Relaxed surfaces of Sr2Al6O11 (Pnnm)

Miller indices refer to the conventional cell with roughly a = 4.9 Å, b = 21.9 Å, c = 8.4 Å. A slab's termination, or an adsorbate's site, needn't be the most stable one. Unless it was free, the lattice is the bulk crystal's, which may come from another functional.

A (121) slab (72 Al, 132 O and 24 Sr atoms), relaxed in r2SCAN with the first 86 atoms held:
228
Lattice="9.7195 0 0 -4.8138 23.5051 0 0 0 28.1943" pbc="T T F"
O 8.898 2.531 11.976
O -1.507 14.284 12.005
O 4.006 2.493 12.105
O 3.321 14.226 12.126
Al 3.705 18.142 12.08
Sr 1.562 21.604 12.084
O 0.603 6.368 12.238
Al 4.852 23.025 12.316
Al 7.217 11.246 12.384
O -1.925 18.046 12.433
O 3.268 0.045 12.523
O -0.755 11.632 12.52
O 8.028 0.022 12.614
O 4.098 11.85 12.615
Al -1.154 19.616 12.647
Sr 0.142 16.492 12.735
O 5.463 7.773 12.779
Al 4.873 1.011 12.984
Sr 2.357 4.62 13.043
Al 5.528 6.029 13.018
Sr 3.389 9.493 13.015
Al 2.466 12.764 12.984
O 5.058 17.528 13.031
O 2.935 19.451 12.974
O 0.145 9.094 13.132
O -2.278 20.837 13.158
O 6.505 1.937 13.323
O 0.862 13.79 13.29
O 1.651 2.163 13.398
O 5.621 13.746 13.373
O 7.161 5.587 13.519
Al -2.461 14.318 13.489
Al -0.095 2.54 13.556
Al 0.669 7.502 13.585
Al -3.029 17.52 13.698
Al -2.265 22.482 13.727
Al 0.1 10.703 13.794
O 0.198 19.434 13.764
O 1.737 11.276 13.91
O -4.012 22.859 13.885
O 6.497 11.232 13.993
O 0.854 23.085 13.96
O -0.083 4.185 14.125
O -2.506 15.927 14.151
Sr 5.002 20.401 14.24
Al 7.299 0.505 14.299
O 4.423 5.571 14.31
O 2.301 7.494 14.253
Al 4.892 12.258 14.299
Sr 3.969 15.528 14.269
Al 1.83 18.993 14.265
Sr 7.217 8.53 14.548
O 1.896 17.248 14.504
Al 8.513 5.406 14.636
O 4.144 1.495 14.669
O 3.261 13.171 14.668
O 8.904 1.471 14.76
O -1.605 13.39 14.764
O -0.436 6.976 14.851
Al 0.141 13.775 14.9
Al 2.506 1.997 14.967
O -2.964 18.654 15.045
Sr 5.796 3.417 15.2
Al 3.653 6.879 15.203
O 4.038 10.795 15.157
O 3.352 22.528 15.179
O -0.853 10.737 15.278
O -1.539 22.49 15.307
Al 0 0 15.612
Al 4.86 0 15.612
O 2.552 3.635 15.554
O 4.776 8.128 15.643
Al -2.407 11.753 15.612
Al 2.453 11.753 15.612
O 0.129 15.377 15.58
O 2.354 19.871 15.669
O 6.445 1.015 15.916
O 5.759 12.768 15.945
O 1.553 0.977 16.045
Al 1.253 16.626 16.02
Sr -0.891 20.088 16.024
O 0.868 12.71 16.066
O 7.87 4.851 16.178
Al 4.764 9.73 16.324
Al 2.399 21.508 16.256
O 5.342 16.529 16.373
O 5.069 18.069 7.993
O 3.753 8.076 8.345
O 5.973 1.482 8.522
Al -3.634 19.31 8.451
O 0.768 19.487 8.489
O 6.254 13.397 8.618
O -1.751 9.501 8.809
Sr 2.901 17.847 8.843
Sr 6.078 11.029 9.035
O -4.127 20.844 9.044
Al 1.249 21.038 8.992
Sr 4.571 6.165 9.118
O -2.102 18.893 9.09
Al 7.37 2.186 9.216
O 8.91 3.114 9.221
O 2.329 10.569 9.218
O 0.16 22.301 9.192
Al 4.859 14.212 9.263
O 3.494 15.359 9.298
Al 7.937 7.945 9.412
O 4.038 3.764 9.478
O -1.81 15.347 9.459
Al 5.001 0.531 9.624
Al 3.145 9.036 9.582
Al -0.45 18.918 9.64
Al 2.377 3.952 9.722
O -0.459 6.964 9.784
Al -0.218 15.669 9.778
O 2.717 20.966 9.833
O 2.046 5.594 9.929
O 3.303 0.824 9.962
O 4.11 12.761 9.976
O 0.16 17.31 10.004
O 6.505 7.324 10.134
O -0.836 12.745 10.072
O 8.174 0.922 10.163
Al 2.744 11.836 10.224
Al -2.369 13.737 10.156
Sr -0.036 10.367 10.313
Al 4.364 20.59 10.292
Sr -2.223 22.019 10.29
Al -0.058 1.933 10.444
Sr -3.345 17.024 10.417
Al 1.088 6.901 10.605
O 4.395 18.828 10.61
O 1.542 2.855 10.696
O 6.61 3.036 10.687
O 4.547 9.493 10.66
O 0.939 14.8 10.714
O 1.972 8.384 10.752
O 5.695 14.686 10.777
Al 2.668 15.272 10.884
Al 4.946 3.494 10.985
O -0.426 20.034 11.052
O 0.909 0.511 11.197
Sr 8.307 4.854 11.161
O 6.452 12.3 11.207
O 5.71 0.514 11.319
Al 5.911 8.564 11.278
O 1.582 12.21 11.402
Al 2.538 1.417 11.513
O 4.969 5.143 11.627
O 2.622 16.882 11.558
Al 7.28 1.446 11.709
O 7.222 9.631 11.698
Al -0.041 13.21 11.655
Al 4.948 13.271 11.737
O 4.841 21.397 11.737
O 6.528 10.091 16.384
O -3.979 22.016 16.414
O 1.678 10.401 16.636
Al -3.636 18.117 16.588
O 0.773 22.037 16.614
O 2.913 6.239 16.739
Sr 0.854 8.173 16.67
Sr -2.346 15.075 16.741
O 0.433 17.954 16.807
Al 3.236 4.468 16.912
O 4.954 19.388 16.919
Al -2.43 22.974 16.906
O 7.637 7.682 16.986
Al 0.006 11.315 16.979
O 2.59 16.051 17.048
O 3.958 0.502 17.241
Sr 0.1 3.038 17.215
O 4.922 4.267 17.314
O 3.229 12.376 17.29
O 8.917 0.602 17.352
O -1.691 12.108 17.366
Al 7.205 1.039 17.496
Al 8.185 6.119 17.481
Al 4.873 12.948 17.521
Al 7.495 9.256 17.64
Al 4.275 16.122 17.743
O -2.27 17.971 17.735
Al 5.065 20.956 17.666
O 3.287 21.317 17.825
O -1.454 21.502 17.839
O 0.16 6.065 17.859
O 4.014 9.686 17.853
O 7.266 2.705 17.995
Al 6.496 4.181 17.985
O -0.59 9.793 17.984
O 4.951 14.558 18.072
Sr 2.55 18.79 18.117
Al 2.535 11.024 18.178
Sr 1.22 14.206 18.175
Al -0.601 17.44 18.171
O -0.588 15.722 18.346
Al -0.071 22.734 18.268
O 2.348 4.323 18.413
Al 1.794 5.974 18.426
Sr 4.935 7.224 18.649
O 0.904 11.726 18.619
O -3.2 23.207 18.621
O 1.565 23.468 18.626
O 7.003 5.634 18.694
Al 7.23 11.549 18.94
O 5.514 11.935 18.882
O 4.347 17.373 18.94
Al 0.042 0.454 18.999
O 6.572 9.711 19.034
O 2.429 7.377 19.183
O -3.85 20.772 19.184
O 0.61 2.058 19.275
Al 2.595 22.174 19.302
Sr 2.92 1.644 19.381
Al 4.824 10.219 19.432
O 0.143 18.44 19.418
Al -2.299 21.733 19.442
Al 0.004 10.555 19.669
O 1.422 20.914 19.731
O 3.111 10.744 19.813
O -0.932 22.933 19.834
Sr -3.437 18.588 19.851
Al -0.038 20.04 19.994
O 3.92 22.99 19.994
Al 2.616 8.94 20.156
O -1.344 11.486 20.188
O 4.379 8.729 20.392
O 0.955 9.347 20.42
O -1.629 20.369 20.478

A (141) slab (96 Al, 176 O and 32 Sr atoms), relaxed in r2SCAN with the first 142 atoms held:
304
Lattice="9.7195 0 0 0.0919 27.6835 0 0 0 30.1238" pbc="T T F"
O 3.056 9.64 11.968
Sr 5.048 21.779 11.98
Al 2.357 5.595 12.142
Al 2.445 19.481 12.085
O 2.981 23.355 12.133
Sr 4.81 7.736 12.242
Al 0.033 3.433 12.275
Al 0.079 17.275 12.275
O 9.682 12.933 12.388
O 9.712 26.758 12.41
Al 7.981 9.093 12.619
O 0.244 22.688 12.559
O 0.899 1.762 12.696
O 8.944 15.629 12.681
O 5.728 1.689 12.808
O 4.052 15.539 12.78
Al 3.751 24.799 12.785
Sr 6.468 26.866 12.811
O 6.597 4.277 12.911
O 7.916 10.833 12.887
O 8.166 18.046 12.888
O 1.637 4.228 12.992
O 9.613 8.527 12.973
O 3.3 18.228 13.042
O 7.841 24.548 13.052
O 2.37 7.01 13.156
Sr 8.875 20.419 13.177
O 2.399 20.835 13.177
Al 1.876 22.49 13.196
Al 4.959 4.673 13.34
Al 5.047 18.559 13.283
Al 9.666 0.478 13.439
Al 2.453 2.575 13.389
Al 7.313 2.575 13.389
Al 2.499 16.417 13.389
Al 7.359 16.417 13.389
Al 9.67 14.275 13.496
Al 3.121 10.344 13.582
O 2.598 11.999 13.601
Sr 5.842 12.415 13.602
O 2.628 25.824 13.623
O 6.876 8.286 13.727
O 1.697 14.606 13.736
O 3.268 0.923 13.787
O 5.104 24.307 13.805
O 8.028 0.874 13.867
O 6.551 14.788 13.89
O 6.801 22.001 13.892
O 8.898 3.461 13.97
Sr 8.249 5.969 13.967
Al 1.246 8.035 13.993
O 0.945 17.295 13.998
O 4.006 3.389 14.082
O 5.773 17.205 14.097
O 4.754 10.146 14.22
Al 6.736 23.741 14.159
O 5.005 6.076 14.369
O 5.035 19.901 14.391
Al 4.873 1.718 14.503
Al 4.919 15.559 14.503
Sr 0.188 25.099 14.536
O 2.016 9.479 14.645
Al 2.64 27.239 14.637
Al 2.552 13.353 14.694
Sr 9.669 11.055 14.798
O 1.942 23.194 14.81
O 0.893 27.556 14.895
O 5.668 0.068 15.032
Al 6.106 9.286 14.956
O 8.95 13.803 15.035
O 4.19 13.869 14.968
O 6.505 2.508 15.092
O 3.314 16.456 15.089
O 1.651 2.703 15.228
O 8.074 16.39 15.156
Al 6.158 20.973 15.168
O 0.603 7.065 15.313
Sr 2.595 19.204 15.326
Al 9.712 16.906 15.43
Al 9.624 3.02 15.487
O 0.528 20.779 15.478
Al 7.299 0.858 15.62
Sr 2.357 5.16 15.588
Al 7.345 14.699 15.62
O 7.229 10.358 15.733
O 7.259 24.183 15.755
O 7.511 20.113 15.904
Al 5.528 6.518 15.964
O 6.491 13.053 16.027
O 8.258 26.87 16.041
O 1.599 12.964 16.126
Al 1.299 22.224 16.131
O 5.463 8.258 16.232
O 5.714 15.471 16.234
Sr 4.015 24.29 16.157
O 3.367 26.798 16.154
O 4.144 1.701 16.256
O 8.904 1.653 16.337
O 7.161 5.952 16.319
O 0.847 15.652 16.388
O 5.388 21.973 16.397
O 9.636 4.435 16.501
Sr 6.422 17.844 16.522
O 9.666 18.259 16.523
Al 9.143 19.915 16.542
Al 2.594 15.984 16.628
Al 0 0 16.735
Al 4.86 0 16.735
Al 2.506 2.098 16.685
Al 0.046 13.842 16.735
Al 4.906 13.842 16.735
Al 7.217 11.7 16.841
Al 7.305 25.586 16.784
Al 0.669 7.769 16.927
O 0.145 9.424 16.946
Sr 3.389 9.84 16.947
O 0.175 23.249 16.968
O 4.423 5.711 17.072
O 8.964 12.031 17.081
O 0.908 26.031 17.132
O 4.098 12.213 17.235
O 4.348 19.426 17.237
O 2.651 21.732 17.15
O 5.667 25.982 17.213
O 6.445 0.886 17.316
Sr 5.796 3.393 17.312
Al 8.513 5.46 17.338
O 8.212 14.72 17.343
O 1.553 0.813 17.428
O 3.321 14.63 17.442
Al 4.283 21.166 17.505
O 2.301 7.571 17.565
O 2.552 3.5 17.714
O 2.582 17.325 17.736
Al 2.466 12.984 17.849
Al 2.512 26.826 17.849
Sr 7.455 22.523 17.881
O 9.283 6.904 17.991
Al 0.1 10.778 18.039
Al 0.187 24.663 17.982
Sr 7.217 8.48 18.143
O 9.208 20.619 18.156
Sr 1.079 22.371 7.657
O 3.13 21.368 7.822
O 9.351 24.16 7.935
O 3.444 6.915 8.342
O 6.52 7.981 8.339
Sr 9.561 2.773 8.444
O 0.855 5.031 8.389
O 6.571 21.431 8.42
Al 4.774 21.343 8.466
O 4.419 19.531 8.58
O 6.297 12.452 8.723
O 5.065 25.317 8.816
Al 2.341 5.719 8.909
Al 4.876 7.678 8.876
Al 2.629 19.902 8.881
Sr 7.133 23.888 8.861
Sr 6.882 10.291 9.026
O 1.877 1.695 9.105
O 0.886 20.379 9.056
O 1.783 18.139 9.179
O 2.205 24.349 9.179
Al 0.562 24.949 9.162
O 3.396 4.337 9.396
O 8.067 4.384 9.48
O 6.675 18.929 9.63
O 0.359 26.638 9.621
O 9.02 6.999 9.698
O 2.08 10.849 9.719
Al 0.745 11.897 9.671
O 0.816 13.575 9.686
O 4.646 22.692 9.677
Al 3.865 24.287 9.715
Al 7.334 7.301 9.768
O 4.545 9.17 9.751
Al 7.356 20.698 9.815
Al 9.589 5.305 9.978
Al 0.254 18.993 10.022
Al 2.35 3.013 10.072
O 5.681 6.393 10.106
Al 4.952 18.838 10.112
Al 5.47 26.459 10.063
O 9.046 11.091 10.238
Al 5.653 12.959 10.196
Al 4.806 4.84 10.293
Sr 8.513 14.903 10.274
Al 2.504 17.116 10.315
O 4.77 14.459 10.383
O 4.226 17.175 10.373
O 4.845 0.371 10.471
O 5.754 3.401 10.547
Al 3.615 10.436 10.503
O 9.05 17.398 10.469
O 7.187 26.366 10.536
O 0.796 3.656 10.593
O 1.772 6.209 10.586
Sr 0.922 8.527 10.632
O 9.158 24.495 10.587
O 3.361 19.836 10.669
Sr 2.142 0.059 10.826
O 8.563 19.867 10.766
O 7.445 22.238 10.932
Al 8.933 26.257 10.893
O 4.51 11.848 11.021
Al 7.455 3.998 11.091
O 7.307 8.581 11.059
Al 7.466 18.209 11.124
O 4.371 25.442 11.212
Al 4.959 1.933 11.263
O 7.068 13.033 11.334
Al 5.046 15.855 11.319
O 3.266 2.447 11.502
Sr 2.608 13.601 11.47
O 6.654 16.513 11.53
O 1.713 16.335 11.634
O 8.185 2.539 11.736
Al 8.416 11.976 11.664
O 0.908 18.853 11.741
O 8.873 5.102 11.767
O 5.745 19.15 11.799
Al 8.568 23.395 11.811
O 4.102 5.283 11.903
O 8.162 24.976 18.221
Al 3.696 6.864 18.313
O 6.519 11.109 18.325
O 3.988 0.037 18.388
O 1.637 11.406 18.383
O 3.391 25.157 18.357
O 0.832 13.924 18.49
Al 3.849 18.283 18.459
O 8.906 0.128 18.621
O 5.61 13.746 18.594
Sr 9.656 16.658 18.654
Al 7.219 14.404 18.805
O 5.196 17.226 18.79
Al 7.213 0.642 18.861
O 7.893 4.817 18.912
Al 4.798 12.05 18.999
Al 4.809 26.261 19.033
O 7.754 18.411 19.103
O 4.957 21.678 19.065
Al 3.331 4.002 19.23
O 4.819 8.021 19.191
Sr 0.311 2.517 19.298
O 3.702 10.392 19.358
O 3.106 5.764 19.536
O 8.904 10.423 19.455
Sr 1.623 21.732 19.492
O 0.773 24.05 19.538
O 1.749 26.603 19.531
O 5.078 3.893 19.588
Al 8.649 19.823 19.621
O 6.51 26.858 19.576
O 7.327 2.205 19.653
O 3.214 12.861 19.655
O 7.494 15.8 19.74
O 8.038 13.084 19.751
Al 9.761 13.143 19.809
Al 7.458 25.418 19.831
Sr 3.751 15.356 19.85
Al 6.611 17.3 19.927
O 3.218 19.168 19.885
Al 7.312 11.421 20.012
O 6.583 23.866 20.018
Al 6.794 3.799 20.06
Al 2.291 11.266 20.102
Al 2.676 24.954 20.146
Al 0.194 27.246 20.052
Al 4.908 9.56 20.309
Al 8.4 5.972 20.409
O 7.618 7.567 20.447
O 1.729 16.684 20.438
O 0.465 19.41 20.405
O 7.719 21.089 20.373
Al 4.93 22.958 20.356
O 3.244 23.26 20.425
O 2.186 3.621 20.503
O 5.589 11.33 20.494
Al 1.799 18.362 20.453
O 4.197 25.875 20.643
O 8.869 25.922 20.728
O 0.34 5.91 20.945
O 0.762 12.12 20.945
O 0.575 0.88 21.019
Al 1.983 5.31 20.962
O 1.659 9.88 21.068
Sr 5.382 19.968 21.098
Al 9.635 10.357 21.243
Al 7.388 22.58 21.248
Al 0.204 24.54 21.214
O 7.199 4.942 21.308
Sr 5.131 6.371 21.263
O 5.967 17.807 21.401
O 7.846 10.728 21.544
O 5.693 8.828 21.704
Al 7.49 8.916 21.658
O 1.69 25.228 21.735
Sr 2.704 27.486 21.68
O 5.744 22.277 21.785
O 8.82 23.344 21.782
O 2.914 6.098 22.189
O 9.134 8.891 22.302
Sr 1.465 7.888 22.467

A (010) slab (24 Al, 44 O and 8 Sr atoms), relaxed in r2SCAN with the first 42 atoms held:
76
Lattice="4.8827 0 0 0 8.404 0 0 0 35.9268" pbc="T T F"
Sr 1.864 0 12.373
O 0.016 2.678 12.703
Sr 2.25 4.202 12.721
O 0.016 5.726 12.703
O 4.58 0 13.795
Al 4.301 1.726 14.027
Al 4.301 6.678 14.027
O 2.562 1.993 14.063
O 2.562 6.411 14.063
O 0.12 2.209 15.569
Al 1.86 2.476 15.605
Al 1.86 5.928 15.605
O 0.12 6.195 15.569
O 2.139 4.202 15.838
Sr 4.691 0 16.911
O 2.457 1.524 16.929
O 2.457 6.88 16.929
Sr 4.306 4.202 17.259
Al 2.4 1.505 18.668
Al 2.4 6.899 18.668
O 3.287 0 19.077
O 0.734 1.37 19.233
O 3.307 2.872 19.244
O 3.307 5.532 19.244
O 0.734 7.034 19.233
O 0.833 4.202 19.315
Al 0 0 20.3
Al 0 2.799 20.3
Al 2.441 4.202 20.3
Al 0 5.605 20.3
O 4.049 4.202 21.285
O 4.148 1.37 21.367
O 1.576 2.872 21.357
O 1.576 5.532 21.357
O 4.148 7.034 21.367
O 1.595 0 21.523
Al 2.483 1.505 21.932
Al 2.483 6.899 21.932
Sr 0.577 4.202 23.341
Sr 0.191 0 23.689
O 2.425 1.524 23.671
O 2.425 6.88 23.671
O 4.332 4.202 7.332
Al 0.129 2.71 7.782
Al 0.129 5.694 7.782
O 4.107 1.372 8.259
O 1.752 2.835 8.314
O 1.752 5.569 8.314
O 4.107 7.032 8.259
O 1.646 0 8.374
Al 2.501 1.369 9.247
Al 2.501 7.035 9.247
Al 0.07 0 9.288
Al 2.293 4.202 9.419
O 3.355 0 10.286
O 3.227 2.872 10.33
O 3.227 5.532 10.33
O 0.931 1.338 10.415
O 0.931 7.066 10.415
O 0.822 4.202 10.561
Al 4.848 2.66 10.968
Al 4.848 5.744 10.968
O 2.706 4.202 24.688
Al 3.007 2.507 24.968
Al 3.007 5.897 24.968
O 4.754 2.345 25.068
O 4.754 6.059 25.068
O 0.39 0 26.426
O 2.318 2.069 26.528
O 2.318 6.335 26.528
Al 0.595 1.758 26.578
Al 0.595 6.646 26.578
Sr 3.272 0 27.82
Sr 3.343 4.202 27.786
O 4.694 2.227 28.046
O 4.694 6.177 28.046

A (161) slab (96 Al, 176 O and 32 Sr atoms), relaxed in r2SCAN with the first 116 atoms held:
304
Lattice="9.7195 0 0 -4.7219 33.509 0 0 0 26.2768" pbc="T T F"
O 0.175 8.374 11.1
Al -0.004 15.974 11.137
O 2.69 25.149 11.082
Al 2.537 32.783 11.09
Al 4.283 6.226 11.21
Sr 5.934 25.557 11.166
O 4.846 23.21 11.318
Sr 0.142 1.547 11.447
Al 7.305 10.7 11.386
Al 0.042 27.4 11.433
Al 3.705 3.312 11.645
O 4.236 14.528 11.628
O 2.108 22.472 11.602
O -1.461 31.217 11.591
O -0.511 5.56 11.738
O -0.724 14.465 11.697
Sr 2.449 18.051 11.663
O 1.789 27.677 11.735
Sr 7.455 7.481 11.85
O 0.908 11.067 11.816
Al 0.092 12.766 11.756
Al 4.952 12.766 11.756
O 0.695 19.972 11.775
Al -2.269 29.52 11.756
Al 2.591 29.52 11.756
O 3.392 31.364 11.778
O 7.795 3.06 11.911
O 5.667 11.003 11.885
Al 6.198 22.22 11.868
O -3.077 27.824 11.922
Al 2.598 14.831 12.127
Sr 0.042 23.985 12.066
Al 5.139 31.64 12.08
O 5.058 2.322 12.195
Al 5.62 19.306 12.303
Sr -0.753 33.484 12.347
O 7.213 0.382 12.431
Al 0.187 9.558 12.376
O 0.009 17.158 12.413
Al 2.644 26.258 12.423
O 6.537 13.518 12.503
O -2.467 18.681 12.537
O 1.037 30.259 12.528
O 1.645 13.424 12.598
O -3.854 30.151 12.608
O 8.16 9.816 12.693
Al 2.512 11.703 12.677
Al 5.011 28.457 12.677
Al 6.69 2.001 12.78
Al 8.565 4.345 12.838
O -2.398 23.115 12.843
O -0.678 26.631 12.847
O 4.282 26.708 12.794
O 4.806 6.34 12.861
O 3.307 9.981 12.865
O 5.555 20.958 12.913
O 2.935 4.046 13.049
Sr 5.888 15.976 13
O 4.515 18.294 13.228
Sr 1.562 6.365 13.277
O 1.896 1.382 13.364
O 4.144 12.36 13.412
O 2.644 16 13.415
Al -1.115 17.995 13.438
O 3.406 29.219 13.429
O -4.593 32.734 13.433
Al 0.76 20.34 13.497
O -1.554 29.141 13.483
Al 4.938 10.637 13.6
O -0.71 12.524 13.584
Al -2.282 27.392 13.6
O 0.198 3.659 13.739
O 5.805 8.916 13.679
O 1.691 25.59 13.748
O -3.137 25.698 13.669
O 0.914 8.822 13.774
O 0.237 21.958 13.846
O 7.442 5.183 13.864
Al 7.263 12.783 13.901
Sr 3.481 22.365 13.93
Al 0.084 29.592 13.854
Al 1.83 3.034 13.974
O 2.393 20.018 14.082
Al 4.852 7.509 14.15
Al -2.41 24.209 14.197
Sr 2.687 31.864 14.21
Al 1.253 0.12 14.409
O 1.783 11.337 14.391
Sr -0.004 14.86 14.427
O -0.344 19.28 14.366
O -3.914 28.025 14.355
O 6.755 2.368 14.502
Al 2.499 9.574 14.52
Al 7.359 9.574 14.52
O 6.543 11.273 14.461
O -1.758 16.781 14.538
O -0.664 24.485 14.499
Al 0.138 26.329 14.52
Al 4.998 26.329 14.52
O 0.939 28.172 14.542
Sr 5.002 4.289 14.614
O 3.214 7.812 14.649
O 8.174 7.876 14.58
Al 3.745 19.029 14.632
O 4.19 24.633 14.686
O 0.62 33.378 14.675
Sr -2.411 20.794 14.83
Al 2.686 28.449 14.843
Al 0.146 11.64 14.89
O -2.117 32.64 14.959
Al 7.454 6.366 15.14
Al 3.167 16.115 15.067
Sr -3.206 30.293 15.111
O 7.275 13.966 15.177
Al 0.191 23.066 15.187
O 0.039 30.7 15.195
O 8.341 1.482 7.516
O 0.718 18.671 7.516
Sr 4.996 12.558 7.814
O 0.257 25.059 7.798
O 6.827 7.747 7.85
O 1.651 32.24 7.903
O 1.817 2.588 7.969
Sr -1.903 29.564 7.979
O 5.216 5.138 8.116
O 1.147 15.509 8.089
O 3.984 18.894 8.111
Al -3.656 26.902 8.128
Al 7.178 0.404 8.162
O 5.724 15.11 8.24
O 6.407 22.677 8.195
O -1.99 26.87 8.248
O 5.345 28.409 8.179
Al 0.041 2.248 8.269
O -3.112 31.806 8.29
O 5.472 10.382 8.37
O 2.635 11.576 8.351
Al 0.508 17.185 8.372
Al 2.236 19.072 8.373
O 5.099 25.541 8.395
Sr 2.877 4.881 8.501
Al 5.205 23.837 8.48
Al 6.584 9.177 8.692
O 5.684 0.995 8.806
Al 6.184 6.424 8.769
Al 0.163 14.235 8.785
O -1.498 14.4 8.793
O 6.717 17.654 8.774
Sr 2.082 25.844 8.795
O 4.228 30.847 8.816
Al 7.14 15.895 8.943
Al -0.938 25.546 8.897
O 3.616 23.379 9.002
Al 2.538 31.15 8.951
O 1.99 8.662 9.091
O 3.34 14.24 9.119
Sr 4.663 20.955 9.134
O -0.588 31.149 9.147
Al -4.526 32.513 9.064
Al 0.174 32.882 9.08
O 0.632 0.781 9.157
Al 2.334 1.428 9.228
Sr 0.474 10.336 9.172
Al 5.04 17.922 9.191
O 0.769 5.996 9.273
Al 2.624 15.859 9.284
O 1.966 17.577 9.32
Sr 6.367 3.473 9.448
O 2.191 20.47 9.444
O 9.211 3.396 9.472
Al -1.917 22.634 9.456
Al 2.566 12.709 9.596
O -0.657 16.781 9.64
Al 5.056 29.458 9.578
O 3.369 33.049 9.559
O -1.439 33.474 9.616
O 7.5 5.62 9.664
O 0.828 13.063 9.843
O -2.028 24.379 9.783
Al 5.008 14.839 9.898
O 4.171 16.552 9.88
O -0.285 22.094 9.942
Al -2.242 31.723 9.901
Al -0.572 5.14 9.967
O 1.799 30.026 10.049
Al 1.349 7.445 10.112
O 7.554 9.562 10.064
O 5.768 13.155 10.117
O -3.023 29.905 10.063
O 5.338 7.259 10.19
Sr 3.857 9.682 10.186
Sr -1.627 19.106 10.248
O 0.027 26.134 10.248
O -2.823 21.476 10.46
O 4.325 4.555 10.633
O 6.684 15.5 10.647
O 5.197 19.092 10.6
Al 1.134 21.255 10.603
O 2.559 2.319 10.722
Al 3.23 23.518 10.75
O -3.828 32.401 10.74
O 0.894 32.406 10.699
O 1.694 15.622 10.831
Al 0.155 30.554 10.815
O -1.466 12.153 10.932
Al 7.365 13.77 10.875
O -0.675 28.904 10.892
O 3.333 12.068 11.014
O 4.174 28.846 10.966
O 2.642 6.792 11.129
O 4.808 15.548 15.147
O -0.803 10.188 15.345
O 4.117 10.272 15.263
O -1.446 27.004 15.311
O 5.757 6.719 15.445
Al 0.086 8.57 15.402
O 3.404 26.945 15.385
O -3.163 23.448 15.536
Al 2.573 25.295 15.462
Al -0.502 32.331 15.527
O 0.766 6.841 15.629
O 3.125 17.785 15.644
O 4.891 20.022 15.554
O 1.835 23.443 15.578
Al 6.316 1.085 15.673
O 2.253 3.248 15.677
O 0.554 0.865 15.817
Sr 9.078 3.235 16.029
O 2.702 29.715 16.029
Sr 3.593 12.658 16.091
O 2.113 15.082 16.086
O 1.683 9.186 16.16
O -0.104 12.779 16.213
Al 6.102 14.895 16.165
O 0.93 25.824 16.228
O 5.752 25.944 16.214
O 7.735 0.246 16.335
Al -1.697 17.2 16.31
O 3.279 5.789 16.397
Al 2.443 7.501 16.379
O 6.622 9.277 16.433
Al 4.97 24.126 16.376
O 4.757 31.47 16.494
O 8.108 5.56 16.636
O -0.049 16.721 16.613
Al 4.884 9.631 16.68
O 4.168 22.376 16.661
O -0.64 22.801 16.717
Al -2.328 26.392 16.698
O 5.26 1.871 16.832
O -1.761 18.945 16.804
Sr 1.084 18.868 16.829
Al 4.646 33.215 16.821
O 5.485 4.764 16.957
Al 4.827 6.481 16.993
O 6.681 16.344 17.004
Al 5.117 20.912 17.049
Sr 2.787 1.385 17.143
Al 2.41 4.418 17.086
Sr 6.976 12.005 17.105
O -2.901 21.559 17.12
O 3.317 24.7 17.13
O 4.11 8.101 17.158
O 5.46 13.678 17.186
Al 2.555 22.967 17.197
Al -2.465 23.336 17.212
Al 0.311 6.446 17.334
Al 0.191 24.7 17.325
O -0.888 32.47 17.275
Al 3.666 30.303 17.38
O 0.733 4.686 17.503
O -0.771 7.941 17.484
Al 7.287 8.106 17.492
Al 1.267 15.917 17.508
O 1.766 21.345 17.471
O -1.5 25.003 17.461
Sr 0.647 30.006 17.482
Al 0.866 13.163 17.585
Sr 4.574 17.459 17.776
Al -2.477 32.012 17.797
Al 5.215 3.269 17.903
Al 6.942 5.156 17.904
O 4.815 10.765 17.926
O 1.979 11.958 17.907
O -2.37 30.308 17.881
O 1.726 7.231 18.037
Al -2.31 20.093 18.008
O 5.841 24.043 17.986
O 4.718 28.979 18.028
Al 0.273 21.936 18.115
O -2.616 27.441 18.098
Al -3.335 28.947 18.149
O -3.678 33.173 18.082
O 3.467 3.447 18.166
O 6.303 6.831 18.188
O 2.235 17.202 18.161
O 5.634 19.753 18.307
Sr 4.631 26.286 18.298
O 0.624 14.594 18.427
O 1.078 23.61 18.374
Sr 2.455 9.783 18.462
O 2.471 30.791 18.479
O 6.733 3.67 18.761
O -0.891 20.858 18.761
